Relaxed structures from a DFT study of Y on Al's site at the intrinsic stacking fault on (111) in AlP (F-43m)

They can include metastable forms, forms that only their symmetry keeps from distorting, and reference structures, such as a clean host or a free molecule. Many lattices were held, and may come from another functional. Learned potentials proposed many of the starting structures, and made any amorphous part.

A periodic cell with the fault and a point defect at one site (95 Al, 96 P and 1 Y atoms), relaxed in r2SCAN:
192
Lattice="11.6084 -6.7021 0 0 13.4042 0 0 0 25.2968" pbc="T T T"
Y -0.001 0.001 0.008
P 5.803 -3.35 2.36
P 9.675 -3.351 2.359
P 3.868 -0.002 2.359
P 7.739 0 2.366
P 1.933 3.351 2.359
P 5.805 3.351 2.36
P 9.673 3.352 2.359
P 0 6.702 2.36
P 3.87 6.703 2.365
P 7.739 6.701 2.359
P 1.935 10.055 2.359
P 11.607 -6.702 2.653
Al 7.738 -4.468 3.15
Al 3.869 2.234 3.149
Al 0 8.936 3.15
Al 1.966 -1.135 3.219
Al 5.804 -1.117 3.154
Al 9.674 -1.116 3.154
Al 7.738 2.234 3.154
Al 0 2.272 3.219
Al 1.935 5.586 3.154
Al 5.804 5.584 3.154
Al 9.64 5.566 3.219
Al 3.87 8.937 3.154
P 7.74 -4.468 5.52
P 5.807 -1.12 5.525
P 9.675 -1.113 5.524
P 3.868 2.233 5.52
P 7.735 2.234 5.524
P 1.933 5.589 5.525
P 5.802 5.582 5.524
P 0 8.938 5.52
P 3.874 8.936 5.525
P 1.961 -1.132 5.575
P 0 2.265 5.575
P 9.647 5.571 5.576
Al 9.671 -5.583 6.321
Al 3.889 -2.245 6.342
Al 7.743 -2.234 6.31
Al 1.937 1.119 6.321
Al 5.802 1.114 6.31
Al 9.672 1.121 6.31
Al 0 4.492 6.342
Al 3.866 4.468 6.309
Al 7.719 4.457 6.342
Al 1.936 7.823 6.31
Al 5.806 7.816 6.31
Al 0 11.167 6.321
P 9.672 -5.583 8.688
P 3.88 -2.239 8.703
P 7.741 -2.234 8.679
P 1.937 1.119 8.688
P 5.804 1.116 8.679
P 9.674 1.119 8.679
P 0 4.481 8.703
P 3.868 4.468 8.679
P 7.729 4.463 8.703
P 1.936 7.821 8.679
P 5.806 7.819 8.68
P 0 11.169 8.688
Al 5.813 -3.355 9.484
Al 9.673 -3.348 9.478
Al 0 0.001 9.476
Al 3.872 0.001 9.478
Al 7.739 0.001 9.472
Al 5.795 3.346 9.483
Al 1.936 3.354 9.478
Al 9.672 3.35 9.478
Al 0 6.713 9.483
Al 3.87 6.703 9.472
Al 7.737 6.702 9.478
Al 1.936 10.052 9.478
P 7.739 0.001 11.848
P 3.87 6.703 11.848
P 5.808 -3.352 11.856
P 9.673 -3.35 11.851
P 0 0.001 11.85
P 3.87 0.002 11.851
P 5.801 3.35 11.855
P 1.936 3.352 11.851
P 9.675 3.351 11.851
P 0.001 6.707 11.855
P 7.739 6.704 11.851
P 1.934 10.053 11.851
Al 9.674 -5.584 12.642
Al 3.87 -2.233 12.636
Al 7.741 -2.231 12.644
Al 1.935 1.118 12.641
Al 5.805 1.116 12.644
Al 9.672 1.119 12.644
Al 0 4.469 12.636
Al 3.868 4.47 12.643
Al 7.739 4.469 12.636
Al 1.937 7.821 12.644
Al 5.804 7.818 12.644
Al 0 11.171 12.642
P 9.674 -5.584 15.016
P 3.866 -2.231 15.008
P 7.739 -2.231 15.018
P 1.935 1.118 15.015
P 5.806 1.118 15.017
P 9.673 1.117 15.017
P 0 4.465 15.008
P 3.87 4.47 15.017
P 7.743 4.471 15.008
P 1.936 7.819 15.018
P 5.803 7.82 15.018
P 0.001 11.172 15.016
Al 5.798 -3.346 15.793
Al 9.675 -3.35 15.799
Al 0 0.001 15.802
Al 3.87 0.001 15.798
Al 7.739 0.002 15.806
Al 1.934 3.352 15.798
Al 5.81 3.356 15.792
Al 9.674 3.353 15.798
Al 0 6.697 15.792
Al 3.87 6.703 15.805
Al 7.739 6.703 15.798
Al 1.936 10.055 15.798
P 9.672 -3.352 18.166
P 5.79 -3.342 18.157
P -0.001 0.001 18.17
P 3.869 0.003 18.165
P 7.739 0.001 18.174
P 1.936 3.35 18.165
P 5.818 3.36 18.156
P 9.676 3.352 18.165
P 0 6.687 18.157
P 3.87 6.703 18.174
P 7.739 6.705 18.166
P 1.933 10.054 18.165
Al 7.722 -4.457 18.931
Al 3.885 2.244 18.931
Al 0 8.919 18.931
Al 1.935 -1.116 18.955
Al 5.801 -1.112 18.957
Al 9.673 -1.12 18.957
Al 0 2.236 18.955
Al 7.744 2.236 18.957
Al 1.936 5.581 18.957
Al 5.808 5.589 18.957
Al 9.673 5.585 18.955
Al 3.865 8.938 18.957
P 11.607 -4.469 21.326
P 7.707 -4.449 21.287
P 1.932 -1.115 21.325
P 5.797 -1.111 21.328
P 9.672 -1.125 21.328
P 7.747 2.237 21.327
P 3.9 2.253 21.287
P 1.936 5.578 21.327
P 5.81 5.591 21.327
P 9.674 5.587 21.326
P 0 8.901 21.287
P 3.862 8.94 21.328
Al 9.633 -5.561 22.064
Al 3.866 -2.231 22.12
Al 7.731 -2.228 22.115
Al 1.973 1.14 22.062
Al 5.812 1.123 22.114
Al 9.674 1.108 22.114
Al 0 4.466 22.12
Al 3.878 4.473 22.114
Al 7.741 4.47 22.12
Al 1.934 7.811 22.114
Al 5.796 7.825 22.115
Al -0.001 11.126 22.063
P 9.457 -5.46 24.398
P 2.149 1.242 24.397
P -0.001 10.922 24.398
P 3.861 -2.229 24.493
P 7.705 -2.205 24.488
P 5.844 1.131 24.487
P 9.666 1.074 24.487
P 0 4.46 24.493
P 3.903 4.496 24.487
P 7.746 4.473 24.493
P 1.943 7.777 24.487
P 5.762 7.835 24.488
Al 5.794 -3.345 25.285
Al 9.634 -3.299 25.279
Al 3.932 0.008 25.28
Al 7.738 0.001 25.29
Al 9.648 3.292 25.28
Al 1.973 3.403 25.28
Al 5.813 3.356 25.285
Al 0 6.692 25.285
Al 3.869 6.702 25.29
Al 7.674 6.71 25.279
Al 1.959 9.994 25.28
